Relaxed structures: amorphous Ge27Sb26As15Se32

A learned potential made each cell by melting and quenching, and DFT then relaxed it at 0 K.

A cell of the glass, with its volume free (As15Ge26Sb25Se31), relaxed in r2SCAN+rVV10:
97
Lattice="13.9147 0 0 0 13.9147 0 0 0 13.9147" pbc="T T T"
Se 2.939 3.011 0.387
Se 12.715 5.039 0.403
Sb 3.503 11.171 0.581
Se 10.795 1.376 0.867
Sb 9.475 4.671 0.984
Sb 6.774 3.667 1.337
As 10.417 8.775 1.251
Ge 8.518 7.177 1.508
Ge 0.627 8.592 1.497
Ge 5.826 10.112 1.453
Sb 12.645 11.524 1.516
Se 4.044 13.452 1.686
Se 1.884 6.434 1.834
Sb 10.115 13.013 1.986
Se 0.144 2.06 2.073
As 4.886 7.985 2.375
Se 7.373 1.431 2.516
Ge 13.588 5.787 2.482
Ge 2.015 10.303 2.644
Ge 11.769 2.315 2.823
Sb 3.827 4.372 2.907
Se 12.774 7.914 3.04
As 6.986 11.585 3.18
Se 10.379 4.186 3.375
Ge 7.017 7.65 3.474
Sb 0.579 12.424 3.49
Ge 1.49 3.196 3.702
Sb 5.165 1.689 3.925
Sb 4.688 12.659 4.078
As 3.676 9.218 4.151
Se 10.685 10.761 4.184
Se 13.705 4.643 4.607
Se 11.395 0.833 4.659
Ge 7.392 9.732 4.783
As 10.058 6.852 5.075
Sb 2.066 7.292 5.219
As 4.124 5.549 5.348
Sb 7.515 5.902 5.337
Se 2.27 1.736 5.461
Ge 12.56 11.778 5.483
Ge 9.614 9.226 5.662
Sb 7.185 2.608 5.776
Se 13.35 9.467 6.093
Se 7.445 0.029 6.578
Ge 3.404 3.574 6.646
Ge 11.625 2.055 6.746
Se 5.838 9.431 6.678
As 9.751 3.627 7.337
Ge 10.433 6.031 7.368
Sb 1.722 10.49 7.663
Se 3.691 13.583 7.677
Se 2.605 8.086 7.756
As 5.526 3.129 7.877
Sb 13.019 6.537 7.893
Sb 10.659 13.588 7.922
Sb 6.294 6.922 7.961
As 9.808 9.704 8.04
Sb 0.159 2.276 8.078
Se 1.681 4.369 8.126
Ge 5.778 0.675 8.205
Ge 12.187 9.075 8.164
Ge 5.904 10.528 8.924
Se 13.126 12.912 8.914
Sb 8.937 7.378 9.173
Ge 3.765 11.714 9.225
Se 7.882 11.746 9.54
As 13.563 10.637 9.558
Ge 10.291 3.154 9.703
Se 9.821 0.84 10.129
Ge 12.684 3.396 10.102
As 5.744 8.532 10.271
Se 12.867 5.793 10.375
Sb 1.394 0.657 10.602
Sb 6.734 13.8 10.61
Ge 6.92 3.405 10.704
Se 5.297 5.29 10.807
Se 3.389 2.419 10.887
As 3.587 9.226 11.149
Se 9.094 4.539 11.201
Se 4.505 12.682 11.334
Se 10.587 9.619 11.444
Sb 1.84 7.069 11.474
Ge 12.843 10.445 12.019
Sb 13.625 2.278 12.291
Ge 1.887 3.983 12.311
Se 1.459 12.759 12.564
Sb 12.797 12.98 12.931
Se 6.657 2.319 12.984
Ge 13.829 8.327 12.999
Ge 4.217 1.306 13.05
Sb 11.384 7.168 13.135
As 7.563 7.36 13.141
As 6.856 9.702 13.084
Sb 5.292 5.987 13.31
As 3.531 7.996 13.281
Se 9.363 12.533 13.443
Ge 9.246 10.156 13.462

A cell of the glass, with its volume free (As15Ge28Sb27Se33), relaxed in r2SCAN+rVV10:
103
Lattice="14.2271 0 0 0 14.2271 0 0 0 14.2271" pbc="T T T"
As 6.661 0.169 0.043
Se 4.967 6.863 0.015
As 12.744 6.221 0.061
Ge 8.911 6.465 0.2
As 10.885 10.003 0.216
Se 9.704 4.229 0.343
Sb 10.331 13.776 0.718
Se 7.011 10.762 0.819
Sb 0.427 7.825 0.991
Ge 13.469 2.806 1.067
Ge 13.263 12.372 1.238
Ge 1.261 1.161 1.328
Ge 3.414 12.067 1.396
As 12.94 9.856 1.649
Ge 8.907 9.652 1.701
Se 11.565 1.506 2.062
Se 8.326 7.396 2.288
Se 3.118 9.775 2.255
Se 1.321 13.09 2.319
Se 3.167 2.102 2.404
Se 8.031 1.778 2.529
Ge 9.954 3.443 2.761
Se 5.104 12.882 2.99
Se 1.322 5.443 3.182
Ge 13.351 4.327 3.257
Sb 6.1 3.066 3.746
Sb 5.333 9.458 3.829
Se 9.044 10.673 3.81
Se 4.518 6.944 3.883
Ge 12.746 9.871 4.144
Se 12.77 12.252 4.282
Sb 2.278 3.417 4.495
Sb 7.824 13.78 4.531
Se 14.146 2.367 4.62
As 7.771 4.884 4.673
Sb 2.055 10.828 4.733
Sb 3.822 14.007 5.025
As 10.236 6.933 5.073
Ge 10.575 9.347 5.108
Sb 0.53 8.415 5.158
Sb 10.369 0.433 5.67
Ge 5.939 6.231 5.66
Sb 6.097 1.31 6.017
Sb 12.539 5.969 6.019
As 4.024 9.806 6.169
Se 11.011 3.583 6.414
Se 7.258 11.923 6.513
Se 7.031 8.161 6.589
Ge 4.845 12.079 6.595
Ge 12.217 12.605 6.634
Sb 8.504 4.159 7.141
As 0.52 12.201 7.2
Se 2.337 5.832 7.283
Sb 10.418 10.698 7.386
Sb 9.207 6.998 7.517
Ge 0.193 9.783 7.456
Sb 4.728 4.972 7.761
Ge 0.376 1.365 7.911
Se 9.243 0.46 7.977
Se 2.801 1.384 8.171
As 12.814 6.94 8.506
Ge 12.327 9.322 8.638
Ge 11.797 2.837 8.732
Se 14.009 3.676 8.768
Se 4.655 12.585 8.917
Sb 11.66 0.042 8.969
Se 1.857 9.16 9.097
Ge 7.192 12.489 9.136
Ge 5.127 9.505 9.172
Ge 1.292 6.717 9.425
Ge 5.292 6.922 9.575
Se 7.543 9.916 9.591
Sb 1.001 12.158 9.867
Se 7.005 2.035 10.047
Sb 3.168 3.005 10.148
Se 10.344 4.16 10.123
Se 0.034 0.331 10.289
Ge 11.811 6.023 10.571
Se 7.115 5.887 10.898
As 3.365 6.224 10.95
Sb 12.955 10.635 10.966
Sb 10.653 12.393 10.987
Se 10.437 7.837 11.29
Ge 5.116 1.596 11.448
As 4.798 9.942 11.794
Sb 5.776 13.284 12.037
As 13.71 5.583 12.112
Ge 1.497 2.656 12.291
Sb 8.075 2.996 12.3
Sb 7.437 9.916 12.45
Sb 13.069 2.928 12.527
Ge 3.538 8.002 12.58
Sb 3.297 12.012 12.775
Sb 12.283 13.929 12.785
Ge 4.337 4.721 12.887
Ge 7.095 7.203 12.874
As 8.74 0.406 12.961
Se 1.397 8.993 13.099
As 14.084 12.136 13.202
Se 2.362 0.715 13.458
Ge 10.898 7.691 13.629
As 5.794 2.547 13.673
Se 2.11 4.433 13.872

A cell of the glass, with its volume free (As15Ge26Sb25Se31), relaxed in r2SCAN+rVV10:
97
Lattice="13.882 0 0 0 13.882 0 0 0 13.882" pbc="T T T"
Se 3.532 3.853 0.144
Ge 10.299 0.688 0.222
Ge 3.044 13.032 0.19
Se 8.611 2.39 0.329
Ge 11.544 9.119 0.272
As 9.295 8.201 0.605
Se 0.685 12.41 0.574
As 9.286 12.377 0.707
As 6.942 13.225 0.8
Sb 6.844 5.286 0.963
As 3.908 7.571 1.134
Sb 5.929 10.733 1.099
Sb 0.035 5.772 1.293
Ge 2.012 9.086 1.627
Se 11.842 1.546 1.936
Se 3.836 0.514 2.048
Ge 1.678 1.62 2.13
Se 10.668 5.272 2.221
Ge 3.933 4.344 2.514
Se 11.748 9.706 2.577
Ge 9.158 3.503 2.957
Se 2.843 10.872 3.026
Ge 0.468 11.768 3.005
As 6.755 6.942 3.052
Se 0.796 7.625 3.077
Ge 9.354 12.438 3.182
Sb 9.493 8.447 3.294
Se 1.719 3.703 3.356
Ge 4.278 6.669 3.424
Se 7.947 10.556 3.661
Sb 5.598 2.757 3.885
Se 0.808 0.225 3.982
Se 7.913 0.301 4.003
Ge 12.209 0.56 4.24
Sb 7.405 4.928 4.598
As 11.357 12.046 4.574
Se 12.625 4.77 5.185
Ge 10.482 6.045 5.334
Sb 3.327 8.892 5.273
Sb 9.255 2.06 5.466
As 4.16 2.422 6.083
As 4.929 10.876 6.102
Se 11.621 8.006 6.482
Se 9.868 12.575 6.52
Sb 2.181 4.159 6.572
Se 1.017 11.89 6.621
Sb 12.024 2.015 6.684
Ge 13.613 6.426 6.701
Se 8.06 8.66 6.702
Se 1.017 1.784 7.118
Se 4.435 7.175 7.207
Sb 1.028 9.336 7.201
Sb 7.082 5.703 7.405
Se 9.708 4.896 7.539
Ge 5.833 3.271 7.646
Ge 5.86 9.118 7.587
Sb 7.552 1.282 7.714
Ge 3.194 11.726 7.658
Ge 9.232 10.48 7.944
Sb 11.755 13.334 8.341
Ge 10.666 6.918 8.79
As 7.27 11.889 8.798
Se 3.714 13.695 8.849
Se 12.975 5.625 9.191
Se 2.637 9.92 9.191
As 12.454 3.258 9.357
As 0.766 2.136 9.52
Sb 2.487 4.256 9.548
Se 4.762 2.953 9.796
Sb 8.805 2.749 9.893
As 6.084 9.887 9.926
Se 12.639 9.079 9.956
Ge 10 0.403 10.254
Sb 10.472 10.515 10.537
Se 0.17 12.752 10.484
Se 8.453 6.628 10.82
Ge 2.589 12.76 10.812
Sb 4.969 7.043 10.868
As 8.388 12.482 10.916
Ge 8.191 8.964 11.009
Sb 2.204 6.92 11.362
Ge 13.647 10.627 11.529
Ge 11.585 3.345 11.796
As 11.647 0.725 12.069
Sb 6.934 2.605 12.103
Sb 6.285 13.665 12.092
Se 2.731 0.92 12.357
Sb 4.281 11.056 12.54
Se 0.038 3.824 12.674
Sb 1.857 9.473 12.816
As 11.707 11.204 12.922
Se 12.874 7.354 13.239
Ge 5.79 7.272 13.357
Ge 7.366 9.18 13.367
Sb 0.306 1.379 13.626
Sb 9.508 5.651 13.722
Ge 2.399 5.957 13.868

A cell of the glass, with its volume free (As15Ge28Sb27Se33), relaxed in r2SCAN+rVV10:
103
Lattice="14.2865 0 0 0 14.2865 0 0 0 14.2865" pbc="T T T"
As 13.805 3.242 0.033
Ge 12.313 10.231 0.439
As 5.791 14.179 0.573
Se 6.477 6.118 0.684
Se 9.639 13.858 0.715
Sb 2.457 10.648 0.8
Ge 6.467 2.283 1.027
As 6.635 9.975 1.005
Se 13.293 12.38 1.031
Ge 11.104 5.551 1.093
Ge 1.382 4.276 1.253
Ge 4.419 8.984 1.521
Se 9.794 7.622 1.942
Sb 8.945 1.935 2.009
Se 1.07 6.464 2.124
Ge 9.118 11.596 2.081
Ge 13.972 0.842 2.406
Ge 12.115 8.687 2.529
Se 4.982 3.355 2.559
Se 12.016 2.305 2.712
Sb 5.799 12.702 2.795
Sb 2.948 12.587 2.892
Se 1.551 2.666 3.144
Ge 13.327 11.771 3.321
As 13.552 5.946 3.633
Se 0.41 9.895 3.688
Se 11.147 10.765 3.701
Sb 3.699 8.136 3.929
As 8.632 0.206 4.01
Se 8.17 4.845 3.983
Se 13.85 13.759 4.525
Ge 5.388 2.498 4.747
Ge 3.471 10.709 4.749
As 6.315 0.181 4.836
Ge 0.611 4.251 4.81
Ge 11.548 2.994 4.932
Sb 10.545 5.502 4.867
Sb 6.257 8.192 5.238
Se 7.841 11.332 5.561
Sb 13.424 7.511 5.818
Se 2.557 5.054 5.91
Sb 9.725 1.442 6.112
Sb 3.121 2.383 6.245
Sb 7.092 4.032 6.228
Se 3.495 13.82 6.26
As 13.539 2.96 6.378
Sb 1.301 10.877 6.389
Sb 5.483 10.681 6.567
Sb 11.185 13.3 6.593
Sb 5.442 6.281 7.213
Sb 1.629 8.115 7.182
Se 10.551 9.001 7.293
As 10.483 4.953 7.485
Ge 6.458 0.92 7.749
Sb 13.13 5.28 7.717
Ge 8.799 10.613 7.671
Se 4.784 2.761 8.273
Sb 13.318 14.141 8.373
Ge 9.774 7.088 8.528
As 9.361 12.831 8.514
Ge 3.397 13.316 8.493
Se 2.653 11.139 8.796
Ge 7.316 7.313 8.895
Se 7.2 9.699 9.207
Sb 8.801 1.549 9.253
Se 0.071 8.264 9.313
As 13.132 11.631 9.309
Se 5.672 13.352 9.412
Se 8.408 4.102 9.998
Se 3.822 8.038 10.134
Se 2.164 0.167 10.328
As 1.16 2.383 10.34
Sb 3.069 4.346 10.29
As 11.67 0.616 10.377
Sb 10.892 12.324 10.607
Se 10.695 7.232 10.745
Se 12.327 3.873 10.972
Sb 5.21 1.042 11.168
Se 7.029 6.745 11.249
Ge 10.219 4.967 11.369
Sb 1.591 8.516 11.389
Sb 0.165 12.037 11.6
Sb 7.988 1.442 12.038
As 1.426 5.84 11.982
Ge 5.26 8.153 12.038
Se 7.524 11.7 11.987
Se 13.043 9.94 12.437
Sb 12.898 0.004 12.64
As 4.021 3.387 12.62
Ge 0.658 1.702 12.719
Ge 13.497 5.046 12.726
As 3.6 11.444 12.787
Ge 5.814 10.407 13.038
Ge 4.062 13.835 13.121
Sb 6.615 4.088 13.23
Ge 7.735 13.574 13.47
Se 9.667 4.443 13.635
Se 12.417 6.875 13.72
Ge 2.948 5.199 13.834
Se 2.199 0.574 14.25
Ge 4.471 7.118 14.183
Ge 8.523 8.398 14.199
Se 9.974 10.683 14.176

A cell of the glass, with its volume free (As15Ge26Sb25Se31), relaxed in r2SCAN+rVV10:
97
Lattice="13.9043 0 0 0 13.9043 0 0 0 13.9043" pbc="T T T"
Sb 7.921 5.074 0.036
Se 1.226 6.257 0.161
Sb 10.588 2.242 0.543
Ge 13.046 12.852 0.474
Sb 9.095 13.289 0.828
Ge 10.637 7.291 0.885
Se 0.116 1.11 1.158
Se 4.606 6.387 1.433
Ge 2.791 8.2 1.537
Se 5.128 12.387 1.54
Sb 6.628 2.672 1.816
Se 8.312 7.634 1.833
As 9.793 10.934 1.823
Ge 2.605 4.852 1.899
Sb 10.071 4.741 1.951
Se 13.323 9.521 2.09
Ge 6.512 10.293 2.106
Ge 12.068 11.57 2.663
As 8.207 0.781 2.939
Se 4.58 1.784 3.123
Se 4.497 9.642 3.332
Ge 5.958 13.734 3.356
Ge 0.335 0.849 3.514
As 1.967 6.738 3.506
Ge 8.321 5.988 3.759
Se 1.737 12.819 3.831
Se 1.327 2.942 4.076
Sb 13.256 6.72 4.237
Sb 5.759 7.519 4.238
As 7.883 11.016 4.302
Sb 11.719 0.451 4.357
Sb 0.256 9.407 4.568
Sb 11.698 3.325 4.807
Sb 10.03 7.606 5.189
Sb 11.617 10.515 5.294
As 5.99 12.302 5.391
Se 4.001 4.645 5.733
Sb 3.311 7.174 5.764
Sb 8.44 13.257 5.811
Se 7.779 3.335 6.025
Sb 7.594 8.98 6.076
Ge 2.249 12.966 6.169
Se 4.016 0.675 6.383
Sb 0.138 3.155 6.439
As 12.498 12.941 6.512
Ge 10.004 3.527 6.823
Sb 0.425 6.003 6.795
Se 2.87 10.799 6.848
Ge 10.096 6.008 7.405
As 0.573 0.153 7.613
As 9.356 11.522 7.651
Ge 4.608 4.609 8.026
Se 12.844 9.145 8.147
Ge 12.301 6.77 8.403
Ge 10.93 13.291 8.391
Ge 4.418 13.725 8.598
Sb 7.131 3.876 8.653
Se 8.038 6.356 8.654
Se 4.417 6.899 8.79
Se 6.725 0.371 8.978
Se 2.731 3.418 8.975
Sb 10.131 1.935 9.062
Se 5.985 10.365 9.119
Ge 3.571 11.359 9.203
Ge 7.636 12.093 9.28
Se 12.633 2.61 9.353
As 0.925 12.739 9.704
Sb 2.054 6.377 9.915
Se 9.812 9.212 10.104
Ge 3.661 1.546 10.187
Ge 12.128 9.929 10.329
Ge 12.402 12.472 10.294
Sb 1.806 9.156 10.607
As 13.067 6.113 10.65
Ge 5.917 8.509 11.035
As 1.485 0.787 11.207
Se 6.056 4.687 11.272
Sb 10.855 4.758 11.261
Se 8.804 12.637 11.309
Ge 13.119 1.889 11.664
Se 4.399 12.731 11.84
Ge 5 2.684 11.944
Ge 9.09 10.354 12.038
Sb 13.331 8.295 12.141
As 11.824 13.758 12.342
Se 3.785 9.041 12.354
Se 9.505 6.679 12.481
As 8.666 2.74 12.614
Sb 3.412 5.924 12.593
Se 7.051 9.701 12.996
Se 3.082 3.269 13.221
As 12.415 3.796 13.213
As 6.653 1.455 13.339
Ge 6.627 12.669 13.308
Sb 2.613 13.622 13.456
Se 10.863 10.269 13.626
Se 1.02 11.541 13.585

A cell of the glass, with its volume free (As15Ge28Sb27Se33), relaxed in r2SCAN+rVV10:
103
Lattice="14.1998 0 0 0 14.1998 0 0 0 14.1998" pbc="T T T"
Sb 11.022 3.735 0.165
Sb 0.6 8.982 0.268
Se 3.267 0.155 0.542
Se 11.19 7.25 0.675
Sb 6.831 5.346 0.877
Sb 12.116 9.794 0.952
As 14.174 12.866 1.392
Sb 9.166 13.9 1.428
Ge 8.932 9.935 1.504
As 13.204 0.846 2.02
Sb 5.756 2.951 2.014
Ge 5.461 11.674 2.005
Ge 2.473 5.545 2.101
Sb 1.431 3.014 2.263
Ge 2.203 13.291 2.407
Se 3.182 11.077 2.474
Sb 0.264 6.942 2.603
Ge 9.769 7.732 2.622
Sb 10.465 3.741 2.931
Ge 8.53 5.554 2.933
Se 4.51 6.607 2.938
Se 6.787 9.931 2.941
Se 5.82 13.811 2.934
Sb 8.32 1.905 3.116
Sb 13.743 4.386 3.988
Se 2.497 0.512 4.274
Se 0.277 10.51 4.291
Se 10.363 11.103 4.274
Se 11.498 7.621 4.41
As 12.981 0.08 4.457
Sb 4.945 4.192 4.506
Ge 1.257 8.36 4.646
Sb 3.991 8.504 4.725
As 7.334 5.148 5.1
Ge 8.019 10.815 5.173
Se 7.91 8.313 5.293
As 12.321 2.211 5.542
Ge 11.117 13.005 5.478
Sb 6.234 13.547 5.543
Ge 8.05 2.837 5.73
Ge 12.587 9.683 5.746
Se 1.358 4.297 5.898
Se 5.725 1.952 6.173
Sb 1.857 12.983 6.188
As 4.286 11.762 6.275
As 10.795 4.977 6.474
Se 9.381 14.144 6.626
Se 4.395 6.94 6.727
Se 0.151 7.67 6.695
Sb 9.962 7.56 6.758
Sb 0.267 2.32 7.178
Se 12.643 12.304 7.217
Ge 6.154 8.587 7.442
Ge 10.844 1.638 7.519
As 9.357 3.584 7.939
Se 2.683 0.339 8.153
As 8.848 10.734 8.19
Ge 2.05 8.223 8.328
As 12.08 5.887 8.445
Se 1.423 10.632 8.441
Ge 4.257 12.798 8.516
Ge 11.244 10.916 8.62
Se 7.72 7.001 8.687
Se 6.561 13.414 8.733
Se 3.26 4.346 8.915
Ge 13.549 3.995 9.077
Se 11.892 0.728 9.447
Se 6.717 3.107 9.686
As 4.646 9.164 9.849
Ge 8.465 8.978 9.876
As 9.732 12.33 9.931
Ge 3.156 11.136 10.026
Sb 12.56 9.133 10.069
Sb 10.295 4.902 10.25
Ge 1.356 4.662 10.348
Ge 6.471 0.869 10.454
Ge 4.806 4.095 10.707
Ge 1.439 7.148 10.794
As 6.567 10.319 10.843
Sb 12.125 2.819 11.006
Sb 13.324 11.744 11.1
Se 4.393 0.495 11.457
As 10.304 8.789 11.528
Se 5.705 6.128 11.555
Ge 3.807 7.61 11.586
Se 8.453 0.374 11.699
Se 0.625 0.726 11.757
As 9.602 11.086 12.102
Ge 1.516 2.925 12.235
Sb 1.611 11.103 12.343
Se 13.927 7.449 12.58
Sb 4.107 2.74 12.883
Sb 8.381 3.74 13.249
Ge 6.253 9.679 13.173
Ge 11.74 11.771 13.3
Ge 1.358 13.507 13.558
Se 4.119 8.735 13.679
Sb 7.319 1.119 13.93
Se 2.755 5.509 13.898
Se 6.08 11.951 13.942
Se 8.048 8.378 13.955
Sb 0.32 4.385 14.121
Sb 11.39 0.757 14.181
